Relaxed surfaces of Be (P63/mmc)

Miller indices refer to the conventional cell with roughly a = 2.2 Å, c = 7.2 Å. A slab's termination, or an adsorbate's site, needn't be the most stable one. Unless it was free, the lattice is the bulk crystal's, which may come from another functional.

A (0001) slab (Be8), relaxed in r2SCAN+rVV10 with the first 4 atoms held:
8
Lattice="2.2521 0 0 -1.126 1.9503 0 0 0 25.9968" pbc="T T F"
Be 1.126 0.65 10.303
Be 0 0 12.1
Be 0 1.3 13.897
Be 0 0 15.693
Be 0 1.3 6.595
Be 0 0 8.475
Be 1.126 0.65 17.53
Be 0 0 19.373

A (10-10) slab (Be28), relaxed in r2SCAN+rVV10:
28
Lattice="2.2521 0 0 0 7.1867 0 0 0 26.4223" pbc="T T F"
Be 0 5.39 6.792
Be 1.126 3.595 7.311
Be 1.126 7.185 7.311
Be 0 1.797 7.945
Be 1.126 5.39 8.739
Be 0 0.008 9.281
Be 0 3.585 9.281
Be 1.126 1.797 9.934
Be 0 5.39 10.667
Be 1.126 0.002 11.262
Be 1.126 3.591 11.262
Be 0 1.797 11.883
Be 1.126 5.39 12.59
Be 0 0 13.211
Be 0 3.593 13.211
Be 1.126 1.797 13.833
Be 0 5.39 14.54
Be 1.126 3.596 15.16
Be 1.126 7.184 15.16
Be 0 1.797 15.755
Be 1.126 5.39 16.488
Be 0 3.601 17.141
Be 0 7.179 17.141
Be 1.126 1.797 17.684
Be 0 5.39 18.477
Be 1.126 0.002 19.111
Be 1.126 3.592 19.111
Be 0 1.797 19.631

A (10-12) slab (Be28), relaxed in r2SCAN+rVV10:
28
Lattice="2.2521 0 0 0 8.1771 0 0 0 24.2762" pbc="T T F"
Be 1.126 1.246 6.758
Be 0 3.128 6.928
Be 1.126 7.279 7.07
Be 1.126 5.005 7.247
Be 0 0.36 8.429
Be 1.126 2.223 8.729
Be 0 6.286 8.684
Be 0 4.091 9.012
Be 1.126 7.596 10.095
Be 1.126 5.378 10.41
Be 0 1.288 10.456
Be 1.126 3.17 10.741
Be 0 6.665 11.813
Be 1.126 0.367 12.138
Be 0 4.456 12.138
Be 0 2.246 12.463
Be 1.126 5.741 13.535
Be 0 7.623 13.82
Be 1.126 3.533 13.866
Be 1.126 1.315 14.181
Be 0 4.82 15.264
Be 1.126 6.688 15.547
Be 0 2.625 15.592
Be 0 0.374 15.848
Be 1.126 3.907 17.03
Be 1.126 1.632 17.207
Be 0 5.783 17.348
Be 1.126 7.665 17.518

A (20-21) slab (Be88), relaxed in r2SCAN+rVV10:
88
Lattice="2.2521 0 0 0 29.0103 0 0 0 24.0495" pbc="T T F"
Be 0 19.92 6.926
Be 0 0.134 7.026
Be 1.126 5.49 6.957
Be 1.126 18.035 7.173
Be 0 3.667 7.258
Be 1.126 1.826 7.448
Be 0 16.232 7.635
Be 1.126 21.635 7.636
Be 0 7.182 7.655
Be 1.126 12.505 7.832
Be 0 26.999 7.872
Be 0 10.694 8.06
Be 1.126 25.17 8.147
Be 1.126 8.862 8.488
Be 0 23.318 8.523
Be 0 14.248 8.621
Be 1.126 28.666 8.733
Be 1.126 19.651 8.84
Be 0 5.197 8.879
Be 1.126 3.344 9.158
Be 0 17.812 9.159
Be 0 1.429 9.408
Be 1.126 15.931 9.485
Be 1.126 6.91 9.589
Be 0 21.367 9.574
Be 0 12.331 9.755
Be 1.126 26.719 9.821
Be 1.126 10.466 10.016
Be 0 24.875 10.102
Be 0 8.603 10.423
Be 1.126 23.033 10.468
Be 1.126 13.995 10.592
Be 0 28.422 10.611
Be 0 19.378 10.734
Be 1.126 4.911 10.792
Be 0 3.041 11.069
Be 1.126 17.537 11.08
Be 1.126 1.158 11.344
Be 0 15.684 11.407
Be 0 6.632 11.523
Be 1.126 21.077 11.531
Be 1.126 12.057 11.679
Be 0 26.475 11.723
Be 0 10.212 11.979
Be 1.126 24.608 12.07
Be 1.126 8.346 12.327
Be 0 22.764 12.371
Be 0 13.744 12.519
Be 1.126 28.189 12.526
Be 1.126 19.136 12.643
Be 0 4.652 12.705
Be 1.126 2.77 12.981
Be 0 17.284 12.97
Be 0 0.899 13.258
Be 1.126 15.443 13.316
Be 1.126 6.399 13.438
Be 0 20.825 13.457
Be 0 11.787 13.582
Be 1.126 26.217 13.627
Be 1.126 9.946 13.948
Be 0 24.355 14.033
Be 0 8.102 14.229
Be 1.126 22.49 14.295
Be 1.126 13.454 14.475
Be 0 27.911 14.46
Be 1.126 4.381 14.641
Be 0 18.89 14.564
Be 0 2.467 14.892
Be 1.126 17.008 14.891
Be 1.126 0.613 15.17
Be 0 15.169 15.21
Be 0 6.155 15.316
Be 1.126 20.572 15.429
Be 1.126 11.503 15.526
Be 0 25.959 15.562
Be 0 9.65 15.902
Be 1.126 24.126 15.989
Be 1.126 7.822 16.177
Be 0 22.316 16.218
Be 0 13.185 16.414
Be 1.126 18.588 16.414
Be 1.126 27.638 16.394
Be 0 3.984 16.601
Be 1.126 2.143 16.792
Be 0 16.785 16.877
Be 1.126 5.676 17.023
Be 0 0.32 17.092
Be 1.126 14.9 17.123

A (20-23) slab (Be96), relaxed in r2SCAN+rVV10:
96
Lattice="2.2521 0 0 0 31.0374 0 0 0 24.409" pbc="T T F"
Be 0 3.248 6.736
Be 1.126 1.379 6.812
Be 1.126 5.077 6.962
Be 0 14.784 7.35
Be 1.126 30.35 7.376
Be 1.126 10.636 7.609
Be 0 26.236 7.646
Be 0 8.773 7.654
Be 0 12.537 7.715
Be 1.126 24.355 7.66
Be 1.126 28.123 7.787
Be 0 6.606 8.131
Be 1.126 22.263 8.21
Be 1.126 16.261 8.368
Be 0 18.157 8.516
Be 0 0.722 8.575
Be 1.126 2.612 8.647
Be 1.126 20.019 8.613
Be 0 4.484 8.79
Be 1.126 13.984 8.983
Be 0 29.546 9.078
Be 1.126 8.035 9.382
Be 0 23.656 9.412
Be 0 9.933 9.505
Be 1.126 25.529 9.532
Be 1.126 11.821 9.563
Be 0 27.407 9.641
Be 0 21.429 9.906
Be 1.126 5.903 10.005
Be 0 15.46 10.185
Be 1.126 17.38 10.307
Be 1.126 31.015 10.336
Be 0 1.878 10.494
Be 0 19.264 10.468
Be 1.126 3.753 10.594
Be 0 13.273 10.785
Be 1.126 28.837 10.885
Be 0 7.346 11.208
Be 1.126 22.88 11.159
Be 1.126 9.227 11.316
Be 0 24.779 11.332
Be 0 11.117 11.373
Be 1.126 26.676 11.45
Be 1.126 20.691 11.703
Be 0 5.198 11.808
Be 1.126 14.734 12
Be 0 16.627 12.116
Be 0 30.276 12.136
Be 1.126 1.136 12.293
Be 1.126 18.525 12.273
Be 0 3.029 12.409
Be 1.126 12.565 12.601
Be 0 28.11 12.706
Be 1.126 6.646 13.036
Be 0 22.124 12.959
Be 0 8.536 13.093
Be 1.126 24.021 13.077
Be 1.126 10.417 13.201
Be 0 25.921 13.25
Be 0 19.963 13.524
Be 1.126 4.49 13.624
Be 0 14.01 13.815
Be 1.126 15.885 13.915
Be 1.126 29.536 13.941
Be 0 0.383 14.102
Be 0 17.786 14.073
Be 1.126 2.303 14.224
Be 0 11.86 14.404
Be 1.126 27.371 14.503
Be 0 5.942 14.846
Be 1.126 21.394 14.768
Be 1.126 7.829 14.904
Be 0 23.271 14.877
Be 0 9.728 15.027
Be 1.126 25.144 14.997
Be 1.126 19.254 15.331
Be 0 3.779 15.426
Be 1.126 13.279 15.619
Be 0 15.151 15.762
Be 1.126 17.041 15.834
Be 0 28.782 15.796
Be 1.126 30.644 15.893
Be 0 1.502 16.041
Be 0 26.537 16.199
Be 1.126 11.157 16.278
Be 0 20.677 16.622
Be 1.126 5.226 16.694
Be 0 24.445 16.749
Be 0 7.127 16.8
Be 1.126 8.99 16.755
Be 1.126 22.565 16.763
Be 0 18.451 17.034
Be 1.126 2.979 17.059
Be 0 12.686 17.447
Be 0 16.384 17.597
Be 1.126 14.515 17.673

A (20-21) slab (Be44), relaxed in r2SCAN+rVV10 with the first 17 atoms held:
44
Lattice="2.2521 0 0 1.126 14.5051 0 0 0 23.969" pbc="T T F"
Be 1.126 10.42 10.092
Be 2.252 8.552 10.495
Be 1.126 13.981 10.575
Be 1.126 4.904 10.656
Be 2.252 3.036 11.058
Be 1.126 1.168 11.461
Be 2.252 6.597 11.542
Be 1.126 12.025 11.622
Be 2.252 10.158 12.025
Be 1.126 8.29 12.427
Be 2.252 13.718 12.508
Be 2.252 4.642 12.588
Be 1.126 2.774 12.991
Be 2.252 0.906 13.394
Be 1.126 6.335 13.474
Be 2.252 11.763 13.555
Be 1.126 9.895 13.957
Be 2.252 0.114 6.883
Be 1.126 5.492 6.87
Be 2.252 3.647 7.164
Be 1.126 1.785 7.489
Be 2.252 7.188 7.621
Be 1.126 12.518 7.768
Be 2.252 10.69 8.114
Be 1.126 8.848 8.548
Be 2.252 14.221 8.652
Be 2.252 5.191 8.786
Be 1.126 3.329 9.092
Be 2.252 1.444 9.461
Be 1.126 6.894 9.571
Be 2.252 12.278 9.729
Be 2.252 8.013 14.319
Be 1.126 13.439 14.482
Be 1.126 4.392 14.557
Be 2.252 2.501 14.92
Be 1.126 0.653 15.281
Be 2.252 6.08 15.443
Be 1.126 11.501 15.53
Be 2.252 9.661 15.953
Be 1.126 7.841 16.23
Be 2.252 4.089 16.426
Be 2.252 13.184 16.44
Be 1.126 2.285 16.923
Be 2.252 0.395 17.194

A (10-18) slab (Be52), relaxed in r2SCAN+rVV10 with the first 24 atoms held:
52
Lattice="2.2521 0 0 0 17.1783 0 0 0 26.7471" pbc="T T F"
Be 0 4.51 11.062
Be 0 13.099 11.062
Be 1.126 16.803 11.334
Be 0 7.624 11.606
Be 1.126 2.738 11.878
Be 1.126 11.328 11.878
Be 0 15.032 12.15
Be 1.126 5.852 12.422
Be 0 0.967 12.694
Be 0 9.556 12.694
Be 1.126 13.26 12.966
Be 0 4.081 13.238
Be 1.126 7.785 13.51
Be 1.126 16.374 13.51
Be 0 11.489 13.782
Be 1.126 2.309 14.054
Be 0 6.013 14.325
Be 0 14.602 14.325
Be 1.126 9.717 14.597
Be 0 0.538 14.869
Be 1.126 4.242 15.141
Be 1.126 12.831 15.141
Be 0 7.946 15.413
Be 1.126 15.945 15.685
Be 0 0.768 6.998
Be 1.126 16.198 7.405
Be 0 2.883 7.916
Be 0 14.534 8.286
Be 1.126 1.193 8.726
Be 0 4.878 8.882
Be 1.126 12.823 9.099
Be 0 16.601 9.361
Be 1.126 3.19 9.737
Be 0 11.086 9.903
Be 1.126 6.312 10.139
Be 1.126 14.851 10.232
Be 0 1.419 10.542
Be 1.126 9.342 10.699
Be 0 2.469 15.949
Be 0 11.066 16.029
Be 1.126 6.198 16.244
Be 0 14.201 16.499
Be 1.126 0.716 16.812
Be 1.126 9.316 16.818
Be 0 4.47 17.05
Be 0 16.116 17.531
Be 0 7.567 17.647
Be 1.126 2.712 17.814
Be 1.126 5.825 18.455
Be 0 0.883 18.742
Be 0 4.062 19.265
Be 1.126 2.309 19.922

A (10-17) slab (Be48), relaxed in r2SCAN+rVV10 with the first 22 atoms held:
48
Lattice="2.2521 0 0 1.126 15.4285 0 0 0 26.6688" pbc="T T F"
Be 2.252 5.021 10.874
Be 2.252 8.159 11.252
Be 1.126 11.873 11.328
Be 1.126 0.158 11.404
Be 1.126 3.296 11.782
Be 1.126 6.434 12.161
Be 2.252 10.147 12.237
Be 1.126 13.86 12.312
Be 2.252 1.57 12.691
Be 2.252 4.708 13.069
Be 1.126 8.421 13.145
Be 2.252 12.134 13.221
Be 2.252 15.272 13.599
Be 1.126 2.982 13.978
Be 2.252 6.695 14.054
Be 1.126 10.409 14.129
Be 1.126 13.547 14.508
Be 2.252 1.256 14.886
Be 1.126 4.969 14.962
Be 2.252 8.683 15.038
Be 2.252 11.821 15.416
Be 2.252 14.959 15.795
Be 2.252 1.066 7.019
Be 2.252 14.767 7.5
Be 2.252 3.233 7.823
Be 1.126 13.156 8.465
Be 1.126 1.587 8.717
Be 2.252 5.274 8.682
Be 2.252 11.489 9.376
Be 1.126 15.276 9.439
Be 1.126 3.631 9.625
Be 1.126 6.777 9.864
Be 1.126 9.806 10.261
Be 2.252 13.569 10.402
Be 2.252 1.904 10.519
Be 2.252 3.249 15.863
Be 1.126 7 15.971
Be 1.126 10.109 16.391
Be 1.126 13.262 16.695
Be 1.126 1.541 16.814
Be 2.252 5.3 16.856
Be 2.252 8.441 17.308
Be 1.126 15.229 17.627
Be 1.126 3.584 17.716
Be 1.126 6.721 18.193
Be 2.252 1.806 18.733
Be 2.252 5.012 19.098
Be 1.126 3.289 19.841

A (10-19) slab (Be56), relaxed in r2SCAN+rVV10 with the first 25 atoms held:
56
Lattice="2.2521 0 0 1.126 18.9674 0 0 0 26.0443" pbc="T T F"
Be 1.126 14.471 10.836
Be 1.126 8.977 11.144
Be 2.252 4.085 11.205
Be 2.252 18.16 11.267
Be 2.252 12.666 11.575
Be 1.126 2.28 11.944
Be 2.252 7.172 11.883
Be 1.126 16.355 12.006
Be 1.126 10.861 12.314
Be 1.126 5.367 12.622
Be 2.252 0.475 12.683
Be 2.252 14.55 12.745
Be 2.252 9.056 13.053
Be 2.252 3.562 13.361
Be 2.252 17.637 13.422
Be 1.126 12.745 13.484
Be 1.126 7.251 13.792
Be 1.126 1.757 14.1
Be 2.252 10.94 14.223
Be 1.126 15.832 14.161
Be 2.252 5.446 14.531
Be 1.126 18.92 14.839
Be 2.252 14.027 14.9
Be 1.126 9.135 14.962
Be 1.126 3.641 15.27
Be 2.252 0.425 6.984
Be 2.252 17.64 7.309
Be 2.252 2.474 7.985
Be 1.126 15.967 8.135
Be 1.126 6.407 8.384
Be 1.126 0.809 8.725
Be 2.252 4.579 8.888
Be 2.252 14.237 8.873
Be 1.126 17.997 9.292
Be 1.126 12.484 9.591
Be 2.252 7.748 9.655
Be 1.126 2.85 9.778
Be 2.252 16.234 10.085
Be 2.252 10.727 10.322
Be 2.252 1.015 10.541
Be 1.126 5.843 10.46
Be 2.252 17.114 15.564
Be 2.252 7.37 15.709
Be 1.126 12.226 15.706
Be 2.252 1.834 16.077
Be 1.126 15.346 16.305
Be 1.126 5.615 16.44
Be 2.252 10.453 16.425
Be 1.126 0.038 16.812
Be 2.252 3.854 17.135
Be 1.126 8.667 17.169
Be 1.126 17.239 17.378
Be 2.252 6.902 17.902
Be 1.126 2.059 17.994
Be 1.126 5.127 18.649
Be 2.252 3.378 19.257

A (10-16) slab (Be40), relaxed in r2SCAN+rVV10 with the first 19 atoms held:
40
Lattice="2.2521 0 0 0 13.7327 0 0 0 25.4979" pbc="T T F"
Be 0 5.809 10.623
Be 1.126 2.099 10.793
Be 0 8.965 10.793
Be 0 12.122 10.963
Be 1.126 4.147 11.643
Be 0 0.437 11.813
Be 1.126 7.303 11.813
Be 1.126 10.46 11.983
Be 0 2.485 12.664
Be 0 5.642 12.834
Be 1.126 12.508 12.834
Be 0 8.798 13.004
Be 1.126 0.823 13.685
Be 1.126 3.98 13.855
Be 0 10.846 13.855
Be 1.126 7.136 14.025
Be 0 12.894 14.705
Be 0 2.318 14.875
Be 1.126 9.184 14.875
Be 0 1.787 6.835
Be 1.126 0.124 7.688
Be 1.126 3.34 7.846
Be 0 12.195 8.69
Be 1.126 5.406 8.825
Be 0 1.629 8.975
Be 1.126 7.443 9.623
Be 0 3.73 9.74
Be 1.126 10.597 9.704
Be 1.126 13.707 9.935
Be 0 5.438 15.025
Be 1.126 11.347 15.795
Be 1.126 0.632 15.997
Be 1.126 3.782 16.025
Be 0 7.58 15.975
Be 1.126 5.893 16.796
Be 0 9.759 16.786
Be 0 2.212 17.074
Be 0 4.315 17.777
Be 1.126 8.236 17.875
Be 0 6.546 18.435

A (10-15) slab (Be36), relaxed in r2SCAN+rVV10 with the first 14 atoms held:
36
Lattice="2.2521 0 0 1.126 12.1138 0 0 0 25.0871" pbc="T T F"
Be 1.126 2.694 10.76
Be 1.126 11.125 11.242
Be 1.126 7.965 11.338
Be 1.126 4.806 11.435
Be 2.252 1.124 11.917
Be 2.252 9.555 12.399
Be 2.252 6.395 12.495
Be 2.252 3.236 12.592
Be 2.252 11.667 13.074
Be 1.126 7.985 13.556
Be 1.126 1.666 13.749
Be 1.126 4.825 13.652
Be 1.126 10.097 14.231
Be 2.252 6.415 14.713
Be 2.252 2.06 6.842
Be 1.126 3.679 7.726
Be 1.126 0.456 7.807
Be 1.126 5.827 8.528
Be 1.126 11.024 8.928
Be 2.252 2.051 8.989
Be 1.126 7.931 9.118
Be 2.252 4.239 9.572
Be 1.126 0.51 10.08
Be 2.252 9.526 10.153
Be 2.252 6.412 10.278
Be 2.252 3.24 14.806
Be 2.252 0.161 14.918
Be 2.252 8.58 15.47
Be 1.126 4.812 15.828
Be 1.126 1.68 16.099
Be 2.252 10.838 16.127
Be 1.126 6.981 16.438
Be 2.252 3.345 17.022
Be 1.126 9.423 17.333
Be 2.252 5.495 17.533
Be 2.252 7.777 18.011
